Relaxed structures from a DFT study of an O vacancy near the interface of HfO2/SiO2 on Si(001)

They can include metastable forms and reference structures, such as a clean host or a free molecule. Learned potentials proposed many of the starting structures, and made any amorphous part.

A periodic cell (H4Hf33O129Si122, charge +1, net moment 1 μB), relaxed in r2SCAN:
288
Lattice="10.8885 0 0 0 10.8885 0 1.0762 -0.3654 37.9438" pbc="T T T"
O 2.786 2.737 0.107
O 8.23 8.12 0.152
Si 3.967 3.859 0.258
Si 1.743 7.19 0.304
Si 1.534 1.731 0.398
Si 9.354 9.273 0.372
Si 4.006 9.399 0.386
Si 7.124 6.965 0.504
Si 7.435 1.832 0.565
Si 9.112 3.595 0.595
Si 2.759 0.066 1.609
Si 5.589 2.804 1.649
Si 2.858 5.519 1.555
Si 8.367 0.058 1.742
Si 0.128 8.212 1.654
Si 5.535 8.203 1.707
Si 10.919 2.764 1.826
Si 8.244 5.396 1.801
Si 4.197 1.396 2.971
Si 1.485 4.19 3.01
Si 4.199 6.808 3.042
Si 9.684 6.803 3.04
Si 1.462 9.592 3.038
Si 6.927 9.573 3.042
Si 9.71 1.319 3.193
Si 6.847 4.12 3.152
Si 2.848 2.776 4.345
Si 5.545 0.044 4.383
Si 8.272 2.728 4.436
Si 0.151 5.494 4.431
Si 2.836 8.202 4.373
Si 8.304 8.188 4.382
Si 0.174 -0.008 4.515
Si 5.527 5.495 4.481
Si 1.534 1.418 5.784
Si 6.908 1.379 5.775
Si 4.171 4.104 5.783
Si 9.66 4.11 5.77
Si 1.495 6.861 5.774
Si 6.945 6.851 5.785
Si 9.653 9.52 5.796
Si 4.205 9.556 5.758
Si 2.876 0.045 7.147
Si 8.288 0.02 7.115
Si 5.562 2.753 7.122
Si 11.03 2.759 7.136
Si 2.84 5.493 7.127
Si 8.306 5.473 7.142
Si 5.582 8.213 7.138
Si 11.02 8.178 7.154
Si 4.246 1.4 8.514
Si 9.649 1.383 8.474
Si 1.494 4.142 8.492
Si 6.928 4.102 8.487
Si 4.222 6.828 8.491
Si 9.666 6.827 8.524
Si 1.498 9.551 8.489
Si 6.956 9.566 8.502
Si 10.991 0.001 9.825
Si 8.281 2.732 9.847
Si 2.892 2.807 9.83
Si 5.627 0.049 9.865
Si 5.585 5.468 9.856
Si 11.028 5.471 9.879
Si 2.883 8.205 9.851
Si 8.302 8.2 9.874
Si 1.502 1.4 11.067
Si 9.622 4.106 11.193
Si 1.519 6.847 11.215
Si 6.928 6.836 11.221
Si 4.292 9.555 11.196
Si 6.966 1.381 11.284
Si 4.257 4.126 11.268
Si 9.644 9.559 11.265
Si 2.908 0.108 12.399
Si 11.006 2.679 12.428
Si 2.907 5.54 12.599
Si 8.283 5.485 12.575
Si 5.626 8.204 12.633
Si 11.052 8.203 12.58
Si 8.273 -0.014 12.696
Si 5.621 2.753 12.656
Si 1.479 4.062 13.706
Si 1.616 9.632 13.751
Si 4.227 1.33 13.926
Si 9.739 1.345 13.926
Si 9.682 6.838 13.931
Si 6.963 4.14 14.03
Si 4.203 6.934 14.049
Si 6.953 9.504 14.16
Si 2.581 2.542 15.062
Si 10.892 5.207 15.069
Si 0.515 0.212 15.174
Si 8.687 2.991 15.184
Si 3.232 8.79 15.216
Si 5.043 10.422 15.241
Si 5.807 5.785 15.315
Si 8.198 7.868 15.467
O 1.519 1.425 15.619
O 9.798 4.111 15.678
O 7.012 6.791 15.765
H 0.799 5.837 16.147
O 3.039 3.363 16.391
O 8.147 2.208 16.514
H 5.311 -0.029 16.642
O 11.163 10.275 16.577
O 5.086 5.426 16.732
O 2.446 8.663 16.683
O 8.873 8.11 16.957
Si 1.251 9.381 17.537
Si 2.58 3.403 17.942
O 6.462 3.572 17.91
Si 7.847 2.738 18.011
O 10.01 5.93 17.987
O 1.054 3.992 18.064
Si 5.296 4.67 18.132
Si 9.76 7.52 18.192
O 11.192 8.269 18.232
O 2.68 1.911 18.537
O 9.215 3.487 18.503
O 3.81 4.226 18.642
Si 10.491 4.513 18.633
O 1.95 10.273 18.694
O 7.448 1.519 18.97
O 5.934 5.598 19.303
Si 2.075 0.783 19.503
O 8.99 7.75 19.637
O 0.583 1.318 19.884
O 6.691 10.083 19.982
Si 7.553 0.56 20.247
O 10.732 4.765 20.205
O 9.15 0.274 20.43
Si 6.405 5.201 20.802
O 2.95 0.607 20.851
Si 10.411 1.052 21.044
O 7.853 4.551 21.074
Si 9.213 8.003 21.225
Hf 6.027 8.807 21.303
O 5.317 4.159 21.443
O 6.404 6.669 21.52
O 7.105 1.225 21.644
O 10.389 8.961 21.584
O 3.288 5.769 21.672
Hf 9.74 4.481 21.814
O 10.053 2.433 21.899
O 4.181 8.243 21.916
O 9.346 6.594 22.085
O 7.876 8.583 22.064
O 2.876 3.159 22.169
Si 3.922 4.375 22.195
O 1.579 7.705 22.155
O 11.071 0.294 22.322
Si 3.042 7.192 22.382
O 5.422 10.286 22.571
Hf 3.174 1.043 22.759
O 11.32 4.827 23.139
Hf 0.721 9.247 23.113
Hf 7.605 6.641 23.333
O 2.613 9.974 23.282
Hf 6.609 0.857 23.523
O 4.928 1.962 23.573
O 1.625 1.82 23.727
O 6.498 5.01 23.833
Hf 10.467 1.555 23.938
O 3.876 4.604 23.856
O 8.442 1.992 24.007
O 8.89 4.875 23.955
O 3.37 7.21 24.059
O 5.907 7.614 24.06
Hf 4.47 9.199 24.118
Hf 1.876 3.836 24.158
Hf 10.467 6.045 24.718
O 11.494 7.844 24.662
O 10.672 10.617 24.724
O 8.764 7.46 24.784
O 6.263 10.15 24.883
Hf 7.542 3.613 25.012
Hf 5.069 5.927 24.994
O 3.757 0.335 25.062
O 11.034 3.082 25.25
O 6.612 1.678 25.537
O 1.411 5.49 25.462
Hf 4.573 2.207 25.696
O 2.75 3.022 25.892
O 5.624 4.016 25.953
Hf 2.185 7.324 26.009
O 3.748 8.778 26.031
O 6.741 6.279 26.335
O 3.791 6.035 26.525
O 8.659 9.771 26.521
O 9.829 6.007 26.605
Hf 6.876 -0.235 26.734
O 1.5 0.787 26.845
Hf 8.347 7.586 26.771
Hf 10.575 10.439 26.767
O 8.037 3.759 26.911
O 1.317 9.127 26.875
Hf 3.069 10.486 26.896
O 9.971 1.464 27.028
Hf 0.986 2.729 27.137
O 4.728 0.917 27.35
O 6.553 8.825 27.548
Hf 6.55 4.92 27.893
O 10.016 7.933 28.047
O 1.96 6.903 28.083
O 7.315 1.142 28.173
O 10.434 3.921 28.196
O 2.284 3.807 28.316
Hf 8.924 2.501 28.367
O 4.943 3.7 28.491
Hf 3.423 5.49 28.504
O 8.071 6.165 28.56
Hf 10 5.857 28.74
O 5.275 6.411 28.858
O 2.797 9.74 28.871
O 10.668 10.338 28.869
Hf 0.872 8.524 28.972
Hf 5.648 1.891 29.181
O 0.963 1.875 29.345
O 7.345 3.46 29.406
Hf 5.869 8.334 29.378
O 5.476 10.493 29.641
O 3.78 1.516 29.888
Hf 2.402 2.976 30.186
O 11.098 6.943 30.159
O 9.316 1.862 30.278
O 2.914 5.134 30.392
O 7.49 8.223 30.379
Hf 3.67 10.383 30.492
Hf 10.944 0.493 30.569
O 9.6 4.643 30.745
O 4.475 8.481 30.845
O 0.944 9.344 30.902
O 5.915 2.47 31.238
Hf 7.981 3.216 31.386
O 1.989 0.848 31.577
O 1.112 3.647 31.675
O 3.562 3.381 32.041
Si 10.637 4.467 31.96
Si 7.784 8.406 31.953
O 7.141 4.911 32.057
Hf 11.241 7.801 32.092
O 9.95 0.069 32.294
O 2.443 7.218 32.278
O 9.25 7.88 32.295
O 7.511 9.943 32.359
Si 4.876 2.584 32.493
Hf 2.576 5.179 32.467
O 11.304 5.772 32.638
O 7.867 1.697 32.661
O 6.564 7.567 32.734
O 3.248 9.83 32.668
O 4.769 5.928 32.846
Si 8.479 0.241 32.928
O 4.29 1.109 32.876
Hf 4.15 7.97 32.87
Si 2.778 0.466 32.967
Si 6.405 5.912 33.045
O 9.796 3.588 33.074
O 5.468 3.305 33.833
O 11.323 8.499 34.081
O 1.924 0.766 34.275
O 2.611 5.235 34.442
O 7.16 5.794 34.495
O 8.395 0.053 34.569
Si 10.011 3.452 34.729
O 3.746 7.655 34.788
O 11.54 2.904 35.056
O 3.509 2.49 35.305
O 8.811 2.533 35.269
Si 5.139 2.749 35.346
O 9.653 4.95 35.265
O 9.142 7.473 35.284
Si 10.426 8.394 35.342
Si 1.968 1.935 35.416
Si 7.853 1.24 35.545
O 6.238 1.526 35.455
Si 8.417 5.994 35.489
Si 3.317 6.241 35.509
O 5.458 3.734 36.603
O 10.802 9.174 36.668
O 2.23 6.418 36.759
O 1.83 1.241 36.872
O 7.818 5.948 36.982
O 8.158 0.781 37.052
H 5.716 9.607 37.111
H 10.659 3.641 37.2
O 3.969 7.922 37.853

A periodic cell (H4Hf33O129Si122, charge +2), relaxed in r2SCAN:
288
Lattice="10.8885 0 0 0 10.8885 0 1.0762 -0.3654 37.9438" pbc="T T T"
O 2.879 2.728 0.078
Si 4.029 3.883 0.235
Si 4.143 9.394 0.343
Si 1.625 1.729 0.382
Si 1.944 7.145 0.358
Si 9.548 9.4 0.443
Si 7.32 6.908 0.453
Si 7.502 1.833 0.555
Si 9.219 3.577 0.585
Si 2.883 0.063 1.578
Si 5.679 2.841 1.631
Si 3.004 5.505 1.631
Si 5.753 8.246 1.641
Si 0.302 8.241 1.665
Si 8.416 0.07 1.791
Si 0.144 2.77 1.823
Si 8.394 5.386 1.814
Si 4.295 1.418 2.952
Si 1.582 4.193 3.035
Si 4.397 6.833 3.015
Si 9.806 6.842 3.036
Si 6.948 4.139 3.146
Si 1.61 9.619 3.053
Si 7.025 9.584 3.096
Si 9.824 1.33 3.196
Si 5.629 0.073 4.391
Si 8.376 2.743 4.428
Si 2.949 2.778 4.352
Si 0.257 5.518 4.438
Si 2.993 8.215 4.354
Si 8.42 8.198 4.402
Si 0.29 0.003 4.519
Si 5.657 5.514 4.493
Si 1.635 1.432 5.796
Si 7.011 1.398 5.773
Si 4.276 4.12 5.775
Si 9.758 4.129 5.768
Si 1.624 6.881 5.757
Si 7.06 6.864 5.805
Si 9.768 9.537 5.803
Si 4.31 9.575 5.771
Si 8.388 0.034 7.113
Si 0.236 2.775 7.137
Si 5.66 2.769 7.12
Si 2.942 5.503 7.124
Si 0.248 8.188 7.147
Si 5.686 8.228 7.145
Si 2.969 0.054 7.156
Si 8.409 5.481 7.155
Si 4.34 1.416 8.511
Si 9.74 1.399 8.476
Si 7.019 4.114 8.492
Si 1.588 4.157 8.489
Si 4.316 6.842 8.491
Si 9.772 6.841 8.52
Si 1.591 9.563 8.496
Si 7.055 9.583 8.505
Si 11.076 0.011 9.827
Si 8.365 2.74 9.849
Si 2.979 2.817 9.828
Si 5.716 0.061 9.862
Si 5.671 5.478 9.859
Si 11.118 5.479 9.879
Si 2.97 8.213 9.854
Si 8.397 8.209 9.87
Si 1.585 1.413 11.066
Si 9.703 4.119 11.189
Si 7.014 6.849 11.217
Si 1.601 6.855 11.215
Si 4.375 9.57 11.191
Si 7.046 1.391 11.285
Si 4.338 4.136 11.269
Si 9.726 9.568 11.267
Si 2.988 0.118 12.398
Si 11.078 2.685 12.423
Si 2.98 5.544 12.598
Si 8.361 5.494 12.573
Si 5.701 8.214 12.624
Si 11.127 8.204 12.581
Si 8.345 -0.009 12.694
Si 5.695 2.759 12.657
Si 1.543 4.07 13.702
Si 1.689 9.639 13.741
Si 4.298 1.34 13.932
Si 9.804 1.355 13.92
Si 9.751 6.846 13.938
Si 7.033 4.152 14.024
Si 4.27 6.949 14.036
Si 7.015 9.514 14.155
Si 2.635 2.544 15.057
Si 10.956 5.209 15.074
Si 0.573 0.211 15.159
Si 8.746 2.997 15.182
Si 3.292 8.796 15.218
Si 5.107 10.427 15.245
Si 5.862 5.794 15.302
Si 8.249 7.876 15.459
O 1.582 1.418 15.611
O 9.864 4.108 15.683
O 7.068 6.794 15.764
H 0.866 5.833 16.153
O 3.061 3.374 16.389
O 8.183 2.214 16.504
H 5.384 -0.028 16.645
O 11.205 10.264 16.553
O 5.113 5.435 16.705
O 2.491 8.658 16.677
O 8.91 8.134 16.951
Si 1.287 9.373 17.521
Si 2.589 3.413 17.934
O 6.466 3.57 17.884
Si 7.853 2.742 17.995
O 10.027 5.937 17.965
O 1.062 3.996 18.064
Si 5.304 4.671 18.103
Si 9.788 7.527 18.181
O 11.225 8.268 18.227
O 2.687 1.923 18.535
O 9.213 3.499 18.503
O 3.818 4.242 18.627
Si 10.495 4.52 18.617
O 1.972 10.276 18.678
O 7.446 1.528 18.96
O 5.936 5.596 19.281
Si 2.071 0.788 19.482
O 9.006 7.743 19.624
O 0.568 1.312 19.849
O 6.668 10.089 19.964
Si 7.535 0.564 20.233
O 10.717 4.78 20.195
O 9.131 0.271 20.421
O 2.931 0.614 20.84
Si 6.362 5.197 20.788
Si 10.398 1.053 21.012
O 7.811 4.561 21.086
Si 9.185 7.999 21.214
Hf 5.988 8.807 21.268
O 5.27 4.157 21.426
O 6.342 6.663 21.51
O 7.08 1.22 21.635
O 10.335 8.98 21.594
O 3.243 5.771 21.662
Hf 9.707 4.483 21.785
O 10.025 2.431 21.872
O 4.142 8.246 21.918
O 7.829 8.564 22.031
O 9.323 6.596 22.088
O 1.536 7.713 22.139
O 2.823 3.164 22.155
Si 3.877 4.374 22.179
O 11.076 0.31 22.293
Si 2.997 7.194 22.366
O 5.41 10.268 22.559
Hf 3.12 1.052 22.743
O 11.274 4.832 23.124
Hf 0.687 9.261 23.095
Hf 7.55 6.626 23.302
O 2.583 9.979 23.27
Hf 6.57 0.854 23.507
O 4.883 1.952 23.553
O 1.581 1.834 23.728
O 3.831 4.595 23.846
O 6.444 5.002 23.837
Hf 10.422 1.569 23.898
O 8.838 4.873 23.937
O 8.395 1.999 23.993
O 3.316 7.203 24.049
Hf 1.828 3.845 24.148
O 5.858 7.603 24.055
Hf 4.43 9.191 24.093
O 11.442 7.857 24.644
Hf 10.412 6.06 24.671
O 10.612 10.629 24.69
O 8.693 7.466 24.759
O 6.189 10.15 24.89
Hf 7.499 3.613 25.002
Hf 5.013 5.927 24.987
O 3.692 0.354 25.059
O 10.978 3.085 25.233
O 1.344 5.5 25.447
O 6.56 1.68 25.526
Hf 4.52 2.212 25.67
O 2.697 3.032 25.889
O 5.571 4.019 25.964
Hf 2.132 7.329 25.981
O 3.689 8.787 26.013
O 6.663 6.295 26.336
O 3.729 6.035 26.524
O 8.581 9.784 26.49
O 9.745 5.997 26.559
Hf 6.793 -0.239 26.739
Hf 8.262 7.606 26.735
Hf 10.496 10.455 26.723
O 1.433 0.79 26.832
O 1.254 9.143 26.847
O 7.972 3.767 26.91
Hf 3.012 10.499 26.871
O 9.897 1.469 27.004
Hf 0.924 2.73 27.11
O 4.669 0.924 27.344
O 6.515 8.821 27.592
Hf 6.468 4.92 27.876
O 9.954 7.938 27.989
O 1.88 6.909 28.062
O 7.239 1.139 28.175
O 10.365 3.909 28.169
O 2.207 3.815 28.312
Hf 8.847 2.49 28.352
O 4.854 3.712 28.504
Hf 3.346 5.499 28.5
O 8.001 6.165 28.539
Hf 9.916 5.837 28.632
O 10.597 10.349 28.835
O 5.198 6.416 28.872
Hf 11.701 8.559 28.894
O 2.731 9.734 28.859
Hf 5.567 1.899 29.167
O 0.89 1.876 29.339
O 7.263 3.459 29.39
Hf 5.82 8.32 29.427
O 5.399 10.46 29.649
O 3.707 1.502 29.885
O 10.995 6.929 30.089
Hf 2.33 2.967 30.167
O 9.238 1.851 30.26
O 2.796 5.16 30.395
O 7.431 8.164 30.454
Hf 3.596 10.364 30.491
Hf 10.852 0.498 30.552
O 9.515 4.6 30.737
O 4.403 8.466 30.908
O 11.749 9.318 30.859
O 5.831 2.473 31.22
Hf 7.885 3.231 31.37
O 1.903 0.843 31.568
O 1.049 3.601 31.68
Si 10.558 4.4 31.939
Hf 11.124 7.687 31.879
O 3.501 3.395 32.043
Si 7.718 8.401 32.024
O 7.017 4.921 32.064
O 9.876 0.077 32.295
O 2.297 7.23 32.276
O 9.221 7.933 32.377
O 7.438 9.945 32.375
Si 4.812 2.58 32.487
Hf 2.494 5.155 32.467
O 7.789 1.704 32.624
O 11.205 5.739 32.566
O 3.137 9.839 32.681
O 6.503 7.559 32.81
Si 8.401 0.255 32.934
O 4.216 1.108 32.859
O 4.642 5.957 32.941
Hf 3.987 7.979 32.931
Si 2.696 0.488 32.959
O 9.734 3.546 33.075
Si 6.293 5.908 33.078
O 5.418 3.3 33.819
O 1.873 0.792 34.283
O 2.283 5.333 34.433
O 7.029 5.738 34.535
O 8.278 0.098 34.565
Si 9.948 3.442 34.729
O 3.274 7.746 34.793
O 11.474 2.898 35.078
O 9.583 4.954 35.225
O 3.447 2.564 35.285
O 8.738 2.557 35.296
O 8.988 7.48 35.303
Si 1.926 1.959 35.426
Si 5.083 2.8 35.351
Si 2.234 6.637 35.374
O 11.576 7.274 35.389
O 6.169 1.575 35.523
Si 8.322 5.969 35.46
Si 7.784 1.26 35.572
Si 10.305 7.9 36.135
O 5.409 3.838 36.568
O 10.733 9.359 36.734
O 1.864 1.257 36.884
O 2.457 6.161 36.904
O 7.836 5.885 37.006
O 8.138 0.786 37.068
H 5.81 9.607 37.05
H 10.739 3.665 37.194
O 9.759 7.518 37.778
O 4.135 7.877 37.832

A periodic cell (H4Hf33O129Si122), relaxed in r2SCAN:
288
Lattice="10.8885 0 0 0 10.8885 0 1.0762 -0.3654 37.9438" pbc="T T T"
O 2.849 2.752 0.104
O 8.304 8.141 0.117
Si 9.46 9.285 0.095
Si 4.025 3.881 0.257
Si 1.981 7.078 0.348
Si 1.589 1.755 0.393
Si 7.2 6.998 0.441
Si 4.096 9.402 0.374
Si 7.505 1.819 0.544
Si 9.178 3.601 0.57
Si 0.217 8.193 1.472
Si 8.505 0.023 1.63
Si 2.824 0.071 1.576
Si 5.669 2.809 1.621
Si 3.018 5.49 1.683
Si 5.634 8.218 1.698
Si 0.098 2.79 1.822
Si 8.306 5.416 1.753
Si 4.268 1.401 2.94
Si 9.782 6.83 2.946
Si 1.557 4.183 3.038
Si 1.514 9.554 2.951
Si 7.044 9.601 2.988
Si 9.774 1.305 3.141
Si 6.925 4.135 3.12
Si 4.339 6.83 3.087
Si 5.634 0.049 4.337
Si 2.924 2.761 4.343
Si 2.902 8.214 4.342
Si 8.399 8.193 4.326
Si 8.345 2.725 4.395
Si 0.208 5.522 4.398
Si 0.25 -0.027 4.454
Si 5.64 5.494 4.498
Si 6.977 1.387 5.745
Si 9.728 4.115 5.732
Si 1.564 6.87 5.747
Si 4.282 9.566 5.719
Si 1.6 1.395 5.754
Si 4.247 4.105 5.768
Si 7.054 6.863 5.768
Si 9.729 9.522 5.759
Si 2.948 0.04 7.124
Si 8.356 0.02 7.081
Si 0.207 2.753 7.098
Si 5.632 2.752 7.106
Si 2.904 5.495 7.103
Si 8.387 5.472 7.127
Si 5.655 8.215 7.103
Si 11.088 8.183 7.131
Si 9.71 1.385 8.446
Si 4.308 1.401 8.494
Si 1.555 4.138 8.463
Si 6.994 4.106 8.468
Si 4.288 6.833 8.463
Si 9.738 6.829 8.507
Si 1.566 9.552 8.469
Si 7.02 9.57 8.475
Si 5.686 0.046 9.844
Si 11.051 0.002 9.803
Si 8.341 2.73 9.827
Si 2.948 2.806 9.811
Si 5.642 5.468 9.836
Si 2.944 8.202 9.832
Si 11.091 5.465 9.86
Si 8.36 8.198 9.851
Si 1.555 1.402 11.053
Si 9.677 4.106 11.176
Si 1.578 6.842 11.198
Si 6.982 6.837 11.203
Si 4.346 9.557 11.179
Si 9.699 9.558 11.244
Si 7.02 1.381 11.266
Si 4.31 4.127 11.251
Si 2.958 0.107 12.386
Si 11.054 2.677 12.417
Si 5.669 2.75 12.64
Si 2.957 5.535 12.589
Si 8.332 5.482 12.561
Si 5.673 8.201 12.617
Si 11.102 8.195 12.562
Si 8.322 -0.018 12.678
Si 1.521 4.061 13.7
Si 1.66 9.628 13.734
Si 4.271 1.334 13.918
Si 9.777 1.345 13.915
Si 9.725 6.837 13.922
Si 7.005 4.14 14.018
Si 4.246 6.937 14.037
Si 6.995 9.503 14.143
Si 2.615 2.537 15.059
Si 10.928 5.201 15.064
Si 0.549 0.204 15.155
Si 8.719 2.986 15.182
Si 3.269 8.793 15.212
Si 5.085 10.422 15.229
Si 5.842 5.784 15.305
Si 8.233 7.867 15.455
O 1.56 1.409 15.606
O 9.835 4.103 15.675
O 7.05 6.785 15.761
H 0.828 5.827 16.15
O 3.042 3.352 16.402
O 8.169 2.208 16.513
H 5.359 -0.033 16.63
O 11.188 10.268 16.558
O 5.108 5.426 16.718
O 2.48 8.674 16.681
O 8.898 8.118 16.949
Si 1.273 9.383 17.529
Si 2.577 3.406 17.95
O 6.46 3.563 17.896
Si 7.849 2.735 18.009
O 10.017 5.937 17.991
O 1.054 4.002 18.076
Si 5.302 4.667 18.121
Si 9.775 7.529 18.191
O 11.214 8.269 18.223
O 9.21 3.495 18.503
O 2.662 1.923 18.567
O 3.813 4.233 18.633
Si 10.487 4.519 18.644
O 1.952 10.284 18.692
O 7.445 1.521 18.974
O 5.936 5.59 19.296
Si 2.054 0.785 19.521
O 8.999 7.768 19.629
O 11.441 1.3 19.894
O 6.652 10.096 19.994
O 10.712 4.766 20.218
Si 7.52 0.57 20.263
O 9.115 0.277 20.457
Si 6.376 5.207 20.81
O 2.92 0.609 20.872
Si 10.38 1.055 21.063
O 7.82 4.551 21.088
Si 9.188 8.013 21.226
Hf 5.987 8.82 21.32
O 5.273 4.175 21.444
O 6.37 6.68 21.515
O 10.356 8.974 21.599
O 7.06 1.237 21.654
O 3.243 5.78 21.674
Hf 9.71 4.488 21.828
O 10.024 2.44 21.908
O 4.135 8.253 21.894
O 9.311 6.601 22.08
O 7.846 8.59 22.057
O 2.84 3.166 22.176
Si 3.879 4.388 22.2
O 1.537 7.715 22.167
O 11.037 0.302 22.344
Si 3.003 7.206 22.383
O 5.384 10.295 22.588
Hf 3.135 1.055 22.784
Hf 0.683 9.255 23.135
O 11.283 4.835 23.152
Hf 7.572 6.655 23.336
O 2.576 9.979 23.294
Hf 6.568 0.868 23.542
O 4.887 1.971 23.591
O 1.583 1.833 23.741
O 6.46 5.029 23.828
O 3.831 4.621 23.858
Hf 10.427 1.56 23.964
O 8.4 1.999 24.013
O 8.851 4.885 23.957
O 5.869 7.635 24.048
O 3.335 7.23 24.059
Hf 4.426 9.215 24.139
Hf 1.837 3.848 24.178
Hf 10.421 6.053 24.738
O 11.452 7.852 24.675
O 10.63 10.623 24.747
O 8.72 7.469 24.794
O 6.215 10.164 24.903
Hf 7.494 3.625 25.016
Hf 5.03 5.944 24.993
O 3.707 0.347 25.078
O 10.991 3.091 25.265
O 1.37 5.5 25.474
O 6.57 1.69 25.55
Hf 4.531 2.212 25.725
O 2.708 3.029 25.904
O 5.578 4.03 25.939
Hf 2.141 7.335 26.027
O 3.704 8.788 26.046
O 6.692 6.292 26.332
O 3.747 6.046 26.518
O 8.604 9.781 26.536
O 9.787 6.02 26.617
Hf 6.817 -0.233 26.765
Hf 8.296 7.597 26.791
Hf 10.521 10.438 26.801
O 1.453 0.791 26.862
O 7.991 3.773 26.907
O 1.272 9.135 26.895
Hf 3.015 10.488 26.926
O 9.922 1.468 27.044
Hf 0.932 2.732 27.161
O 4.686 0.907 27.363
O 6.495 8.83 27.571
Hf 6.502 4.929 27.894
O 1.919 6.913 28.091
O 9.967 7.954 28.052
O 7.263 1.151 28.192
O 10.384 3.933 28.204
O 2.235 3.803 28.324
Hf 8.873 2.514 28.384
O 4.895 3.688 28.46
Hf 3.369 5.487 28.499
O 8.019 6.182 28.553
Hf 9.951 5.871 28.766
O 5.217 6.403 28.852
O 2.746 9.742 28.9
O 10.617 10.348 28.894
Hf 11.707 8.529 29.013
Hf 5.592 1.9 29.201
O 0.909 1.883 29.357
O 7.292 3.484 29.402
Hf 5.767 8.332 29.399
O 5.413 10.494 29.661
O 3.723 1.523 29.896
Hf 2.345 2.982 30.202
O 11.049 6.958 30.162
O 9.267 1.892 30.281
O 2.884 5.141 30.383
O 7.379 8.188 30.39
Hf 3.62 10.383 30.531
Hf 10.881 0.509 30.602
O 9.531 4.681 30.731
O 4.397 8.481 30.892
O 11.757 9.365 30.942
O 5.84 2.523 31.231
Hf 7.914 3.264 31.397
O 1.932 0.871 31.601
O 1.044 3.699 31.656
Si 10.563 4.508 31.954
O 7.057 4.957 32.043
Si 7.687 8.43 31.956
O 3.488 3.396 32.06
O 9.171 7.921 32.237
Hf 11.136 7.865 32.178
O 9.864 0.103 32.304
O 2.356 7.249 32.308
O 7.428 9.982 32.294
Si 4.819 2.617 32.503
Hf 2.505 5.204 32.46
O 7.786 1.725 32.624
O 11.213 5.822 32.621
O 3.196 9.853 32.701
O 6.491 7.607 32.779
Si 8.379 0.264 32.925
O 4.251 1.128 32.864
O 4.705 5.961 32.903
Si 2.736 0.494 32.988
O 9.732 3.599 33.046
Hf 4.054 7.971 32.969
Si 6.354 5.942 33.082
O 5.424 3.337 33.831
O 1.907 0.783 34.306
O 2.459 5.206 34.412
O 8.21 0.07 34.541
O 7.149 5.803 34.491
Si 9.956 3.444 34.715
O 3.443 7.625 34.818
O 11.486 2.891 35.038
Si 10.731 8.2 35.082
O 8.765 2.507 35.232
O 9.21 7.465 35.168
O 3.462 2.555 35.298
O 9.612 4.914 35.263
Si 1.933 1.971 35.427
Si 5.087 2.822 35.361
Si 8.46 6.07 35.443
Si 2.417 6.481 35.413
O 6.164 1.59 35.507
Si 7.775 1.254 35.551
O 11.802 7.036 35.574
O 10.779 9.23 36.445
O 5.413 3.837 36.593
O 1.844 1.287 36.89
O 2.789 5.923 36.893
O 7.836 5.998 36.943
O 8.119 0.801 37.049
H 5.815 9.609 37.103
H 10.743 3.651 37.183
O 4.093 7.897 37.844
